Relaxed structures from a DFT study of an interstitial N2 molecule in amorphous In-Ga oxide (In:Ga = 1:1)

They can include metastable forms and reference structures, such as a clean host or a free molecule. Learned potentials proposed many of the starting structures, and made any amorphous part.

A periodic cell (Ga36In36N2O108), relaxed in r2SCAN:
182
Lattice="13.1988 0 0 0 13.1988 0 0 0 13.1988" pbc="T T T"
O 6.34 3.521 0.113
Ga 7.443 12.247 0.112
N 2.743 0.704 0.195
In 12.344 9.644 0.195
O 0.562 3.796 0.336
In 6.995 7.567 0.259
In 4.827 10.048 0.252
Ga 10.458 12.958 0.376
Ga 6.085 1.678 0.525
Ga 5.078 4.769 0.549
O 9.01 6.923 0.63
N 2.476 1.653 0.67
O 2.28 6.129 0.663
O 2.995 9.004 0.708
O 11.76 11.705 0.822
O 1.432 11.802 1.01
O 12.908 1.136 1.264
In 8.943 2.899 1.281
O 10.964 3.483 1.279
In 12.403 4.995 1.266
O 6.539 9.263 1.368
O 5.839 6.163 1.534
O 9.809 0.94 1.628
O 3.981 11.217 1.677
Ga 13.117 12.553 1.707
O 4.881 0.968 1.778
O 0.51 9.379 1.808
O 3.966 4.066 1.911
O 11.981 6.88 1.871
Ga 10.191 7.5 1.903
O 10.693 9.265 1.862
Ga 2.277 10.288 1.89
O 7.119 12.204 1.917
O 7.261 1.992 2.153
Ga 11.905 2.285 2.313
In 2.863 5.889 2.643
Ga 4.082 2.347 2.669
O 8.327 4.258 2.891
Ga 13.146 7.987 2.886
In 5.249 12.244 2.911
O 13.008 3.694 3.004
Ga 6.938 9.332 3.119
In 8.36 0.301 3.175
O 2.462 1.808 3.388
Ga 5.877 6.322 3.406
O 1.099 6.713 3.503
O 12.961 12.312 3.495
O 9.818 6.886 3.597
O 4.218 7.127 3.623
In 10.642 10.3 3.648
Ga 6.965 3.138 3.696
O 2.397 10.139 3.749
O 9.979 12.27 3.735
O 7.053 7.636 3.849
O 11.38 1.611 3.872
Ga 1.307 3.184 3.864
O 5.633 10.227 4.043
O 5.202 2.53 4.124
Ga 9.346 5.173 4.068
O 8.555 9.77 4.131
O 2.52 4.523 4.254
O 12.46 9.013 4.274
Ga 11.494 13.037 4.484
O 8.08 1.94 4.645
O 6.14 4.864 4.555
O 7.027 12.547 4.638
O 4.267 12.908 4.637
In 3.988 8.993 4.72
In 0.652 10.806 4.698
O 10.546 4.264 5.09
In 2.538 0.757 5.248
In 8.734 7.844 5.213
O 0.819 2.295 5.454
In 4.276 3.801 5.515
In 1.399 6.212 5.547
O 11.642 11.074 5.483
In 11.934 2.687 5.598
O 8.49 5.826 5.713
In 7.568 10.817 5.743
O 2.545 7.993 5.817
Ga 5.657 13.059 5.798
O 1.367 12.443 5.885
O 11.546 0.549 6.167
O 0.003 4.678 6.3
Ga 7.762 1.892 6.448
Ga 6.877 5.259 6.523
O 10.26 8.334 6.525
In 12.156 9.053 6.481
O 3.258 2.199 6.619
O 4.948 9.554 6.649
O 6.001 1.378 6.73
O 2.897 5.065 6.711
O 5.494 6.758 6.656
O 0.816 10.084 6.722
Ga 9.727 4.372 6.762
O 7.65 8.895 6.839
O 8.065 3.622 6.907
O 0.212 7.393 7.047
O 5.474 4.217 7.163
O 9.084 11.321 7.209
O 6.304 11.822 7.177
In 1.554 3.385 7.255
In 11.072 12.12 7.32
O 10.983 3.074 7.426
Ga 1.91 8.693 7.437
O 3.716 12.593 7.403
Ga 6.01 8.298 7.498
Ga 1.857 11.68 7.481
O 8.757 0.909 7.633
Ga 4.068 6.089 7.698
Ga 4.672 10.991 7.833
In 12.349 5.769 7.954
O 10.27 5.561 8.065
O 2.923 10.249 8.143
In 9.396 9.356 8.197
In 4.506 1.201 8.262
O 11.493 10.207 8.267
Ga 10.203 1.794 8.447
O 7.261 5.609 8.439
O 2.954 7.415 8.409
In 7.835 12.427 8.68
O 0.972 4.827 8.804
O 11.285 0.361 8.926
O 1.047 2.134 8.953
Ga 5.876 4.237 9.015
O 0.919 12.128 9.022
Ga 8.842 6.146 9.12
O 4.446 2.99 9.225
O 5.891 8.201 9.329
O 4.576 5.55 9.419
O 1.102 9.012 9.409
O 6.245 0.383 9.626
O 9.363 7.822 9.61
In 1.488 6.856 9.745
O 8.248 10.511 9.699
O 4.962 10.826 9.723
Ga 1.464 0.54 9.812
O 12.507 6.804 9.826
In 12.821 10.457 9.914
O 3.312 0.601 10.012
O 9.533 2.557 9.974
Ga 0.754 3.622 10.174
In 2.926 9.799 10.253
O 8.872 13.073 10.426
O 6.766 3.456 10.469
Ga 10.708 13.178 10.629
In 6.589 9.663 10.672
In 7.742 1.591 10.82
In 4.921 6.951 10.834
O 11.178 11.416 10.807
O 8.951 5.466 10.88
O 12.343 3.162 10.955
In 4.83 12.641 11.031
In 3.956 2.674 11.16
O 2.907 7.793 11.218
In 10.446 3.913 11.302
O 1.086 5.486 11.351
O 1.894 2.945 11.487
In 9.53 10.355 11.496
O 0.833 0.234 11.562
Ga 12.693 6.514 11.631
In 9.679 7.272 11.799
O 0.49 10.456 11.842
O 3.204 11.272 11.754
Ga 7.41 4.47 11.874
O 8.111 8.806 11.965
O 10.984 8.886 11.99
O 6.391 6 12.095
O 5.403 8.564 12.104
O 11.127 0.852 12.198
O 4.989 1.245 12.18
O 3.883 4.542 12.306
O 6.157 11.368 12.262
Ga 1.53 11.869 12.348
O 11.297 5.649 12.407
In 13.09 1.929 12.507
O 8.822 3.415 12.503
Ga 2.032 4.578 12.705
O 0.269 7.814 12.658
O 7.5 0.842 12.82
Ga 2.077 7.759 12.96
O 9.167 11.714 13.038

A periodic cell (Ga36In36N2O108), relaxed in HSE06:
182
Lattice="13.1988 0 0 0 13.1988 0 0 0 13.1988" pbc="T T T"
O 6.307 3.519 0.099
Ga 7.417 12.258 0.096
N 2.697 0.717 0.221
In 12.348 9.641 0.187
O 0.539 3.789 0.311
In 7.005 7.553 0.261
In 4.856 10.018 0.28
Ga 10.432 12.942 0.374
Ga 6.064 1.683 0.521
Ga 5.058 4.76 0.571
O 9.016 6.936 0.633
N 2.462 1.659 0.711
O 2.278 6.127 0.671
O 3.003 9.004 0.69
O 11.732 11.691 0.822
O 1.402 11.789 0.983
O 12.901 1.121 1.244
In 12.385 4.99 1.233
In 8.966 2.88 1.315
O 10.982 3.459 1.311
O 6.553 9.237 1.376
O 5.855 6.149 1.536
O 9.746 0.898 1.616
O 3.956 11.234 1.618
Ga 13.095 12.537 1.69
O 4.864 0.997 1.788
O 0.508 9.357 1.783
O 3.952 4.082 1.937
O 11.981 6.855 1.889
Ga 10.197 7.492 1.914
O 10.701 9.25 1.89
Ga 2.266 10.285 1.858
O 7.067 12.223 1.899
O 7.253 2.007 2.145
Ga 11.99 2.307 2.325
Ga 4.077 2.366 2.695
In 2.848 5.895 2.654
O 8.361 4.226 2.929
Ga 13.144 7.986 2.884
In 5.197 12.237 2.883
O 13.065 3.712 2.982
Ga 6.911 9.335 3.141
In 8.323 0.275 3.164
O 2.466 1.836 3.438
Ga 5.876 6.326 3.411
O 1.11 6.736 3.523
O 12.936 12.285 3.475
O 9.802 6.877 3.6
O 4.215 7.128 3.607
In 10.636 10.298 3.648
Ga 6.972 3.13 3.702
O 2.381 10.144 3.718
O 9.958 12.258 3.732
O 11.426 1.6 3.853
Ga 1.316 3.213 3.919
O 7.036 7.648 3.876
O 5.545 10.222 3.957
O 5.199 2.569 4.137
Ga 9.366 5.164 4.095
O 8.54 9.77 4.141
O 2.531 4.548 4.281
O 12.472 9.029 4.265
Ga 11.477 13.023 4.461
O 8.05 1.895 4.643
O 6.159 4.879 4.563
O 7.041 12.493 4.649
O 4.289 12.928 4.622
In 3.965 8.996 4.696
In 0.659 10.817 4.681
O 10.572 4.249 5.107
In 8.731 7.844 5.215
In 2.572 0.769 5.266
O 0.797 2.327 5.492
In 4.288 3.818 5.54
O 11.629 11.075 5.473
In 11.912 2.631 5.618
In 1.417 6.231 5.559
O 8.514 5.834 5.728
O 2.556 8.002 5.823
In 7.661 10.84 5.776
Ga 5.67 13.017 5.798
O 1.4 12.45 5.857
O 11.525 0.525 6.146
O 0.037 4.736 6.321
Ga 7.75 1.883 6.448
Ga 6.899 5.251 6.529
O 10.258 8.375 6.506
In 12.159 9.071 6.457
O 3.25 2.217 6.629
O 4.951 9.553 6.63
O 6 1.34 6.729
O 2.92 5.072 6.732
O 5.515 6.749 6.693
O 0.824 10.101 6.697
Ga 9.752 4.361 6.774
O 7.665 8.911 6.843
O 8.088 3.614 6.869
O 0.216 7.435 7.046
O 5.508 4.197 7.17
O 9.112 11.329 7.249
O 6.329 11.795 7.182
In 1.549 3.415 7.265
In 11.091 12.115 7.322
O 10.97 3.037 7.432
Ga 1.901 8.702 7.434
O 3.743 12.593 7.381
Ga 6.021 8.314 7.485
Ga 1.863 11.682 7.46
O 8.727 0.913 7.656
Ga 4.077 6.105 7.718
Ga 4.68 10.984 7.821
In 12.378 5.81 7.957
O 10.31 5.552 8.066
O 2.925 10.258 8.125
In 9.416 9.354 8.207
O 11.516 10.209 8.249
In 4.515 1.206 8.257
O 7.302 5.584 8.44
O 2.941 7.416 8.41
Ga 10.175 1.782 8.472
In 7.827 12.416 8.695
O 0.968 4.836 8.824
O 11.261 0.347 8.924
O 1.038 2.149 8.946
Ga 5.9 4.241 9.023
O 0.912 12.149 8.985
Ga 8.877 6.14 9.119
O 4.496 2.974 9.254
O 5.896 8.217 9.321
O 4.604 5.557 9.426
O 1.12 9.035 9.415
O 6.233 0.363 9.635
O 9.389 7.819 9.599
O 8.245 10.502 9.708
O 4.955 10.818 9.715
Ga 1.463 0.551 9.79
O 12.537 6.826 9.828
In 1.502 6.872 9.762
In 12.831 10.473 9.892
O 3.308 0.604 9.978
O 9.529 2.542 10.009
Ga 0.738 3.62 10.175
In 2.948 9.799 10.23
O 8.856 13.078 10.417
O 6.807 3.46 10.472
Ga 10.688 13.145 10.624
In 6.585 9.668 10.671
In 7.714 1.575 10.8
In 4.953 6.965 10.825
O 11.142 11.379 10.761
O 8.983 5.472 10.878
O 12.329 3.17 10.969
In 4.802 12.639 11.026
In 3.941 2.673 11.165
O 2.932 7.8 11.21
In 10.432 3.912 11.316
O 1.095 5.505 11.358
O 0.831 0.249 11.538
O 1.89 2.955 11.475
In 9.522 10.33 11.508
Ga 12.701 6.523 11.629
O 3.158 11.292 11.692
In 9.674 7.265 11.808
O 0.431 10.488 11.83
Ga 7.403 4.46 11.902
O 8.106 8.788 11.95
O 10.96 8.872 12.034
O 6.408 6.008 12.085
O 5.415 8.566 12.104
O 11.126 0.81 12.191
O 4.947 1.233 12.181
O 3.869 4.52 12.331
O 6.129 11.364 12.262
Ga 1.504 11.873 12.321
O 11.315 5.65 12.406
In 13.068 1.913 12.491
O 8.839 3.482 12.569
O 0.287 7.827 12.639
Ga 2.02 4.576 12.705
O 7.461 0.847 12.794
Ga 2.09 7.748 12.953
O 9.135 11.712 13.015
